Relaxed structures: Al0.0625Ga0.9375As/In0.4375Ga0.5625P on GaAs(001)

Each layer is strained to the substrate's lattice, and an alloy is one quasirandom cell.

A superlattice of the two layers (Al2As24Ga36In10P24), relaxed in r2SCAN:
96
Lattice="7.9917 0 0 0 7.9917 0 0 0 33.7864" pbc="T T T"
Ga 4.01 4.009 0.731
Ga 7.975 4.009 0.671
Ga 4.011 7.976 0.733
Al 7.976 7.976 0.679
As 1.983 3.994 2.101
As 6.007 4.014 2.133
As 1.982 7.991 2.1
As 6.009 7.97 2.133
Ga 1.992 1.997 3.52
Ga 5.999 1.997 3.524
Ga 1.992 5.992 3.521
Ga 5.999 5.992 3.559
As 0.001 1.996 4.944
As 3.994 1.998 4.935
As 3.987 5.992 4.946
As 0.009 5.993 4.956
Ga 0.003 0.001 6.363
Ga 3.993 0.001 6.358
Ga 0.003 3.993 6.361
Ga 3.993 3.993 6.358
As 1.997 0.001 7.779
As 5.996 -0.001 7.775
As 1.998 3.994 7.776
As 5.995 3.995 7.772
Ga 1.995 2 9.192
Ga 5.999 1.999 9.191
Ga 1.995 5.991 9.193
Ga 5.998 5.991 9.192
As 0.003 1.996 10.619
As 3.995 1.998 10.591
As 0.001 5.995 10.624
As 3.996 5.993 10.597
Al 0.004 0.003 12.043
Ga 3.995 0.004 12.004
Ga 0.003 3.993 12.044
Ga 3.995 3.992 12.003
As 2.022 0.004 13.441
As 5.972 0.01 13.429
As 2.026 3.992 13.447
As 5.968 3.987 13.435
Ga 5.951 5.998 14.828
Ga 2.047 1.995 14.873
Ga 5.946 1.995 14.868
Ga 2.048 5.997 14.858
As 7.979 5.996 16.149
As 0 1.995 16.186
As 4.019 6.002 16.334
As 3.998 1.989 16.374
Ga 4.013 4.014 17.774
In 7.969 4.013 17.789
Ga 4.013 7.971 17.814
In 7.97 7.973 17.797
P 5.877 3.994 19.227
P 2.107 4.085 19.152
P 2.09 7.902 19.191
P 5.898 0.004 19.265
In 2.046 2.016 20.602
Ga 5.933 2.017 20.579
Ga 2.053 5.976 20.557
Ga 5.941 5.978 20.56
P 7.989 5.908 21.808
P 7.872 2.097 21.927
P 4 5.993 21.944
P 4.109 1.996 22.065
Ga 4.025 4.031 23.304
Ga 7.947 4.041 23.28
Ga 4.035 7.953 23.313
In 7.954 7.96 23.305
P 2 4 24.55
P 2.11 0.003 24.645
P 5.975 4.107 24.671
P 5.882 7.887 24.765
In 2.068 2.028 26.139
In 5.938 2.025 26.142
In 2.057 5.97 26.137
Ga 5.938 5.974 26.137
P 7.884 5.989 27.442
P 0.007 2.001 27.566
P 4.11 5.97 27.659
P 4.005 2.014 27.784
In 7.952 4.037 29.025
In 7.954 7.949 29.014
Ga 4.04 7.951 29.034
Ga 4.039 4.031 29.064
P 2.09 4.114 30.392
P 2.095 7.87 30.378
P 5.904 3.999 30.522
P 5.902 7.987 30.508
In 2.028 1.994 31.77
Ga 5.95 1.996 31.829
Ga 2.04 5.994 31.809
Ga 5.958 5.995 31.833
P 0.006 5.998 33.11
P 7.901 1.992 33.178
P 3.994 5.994 33.187
P 4.074 1.996 33.253
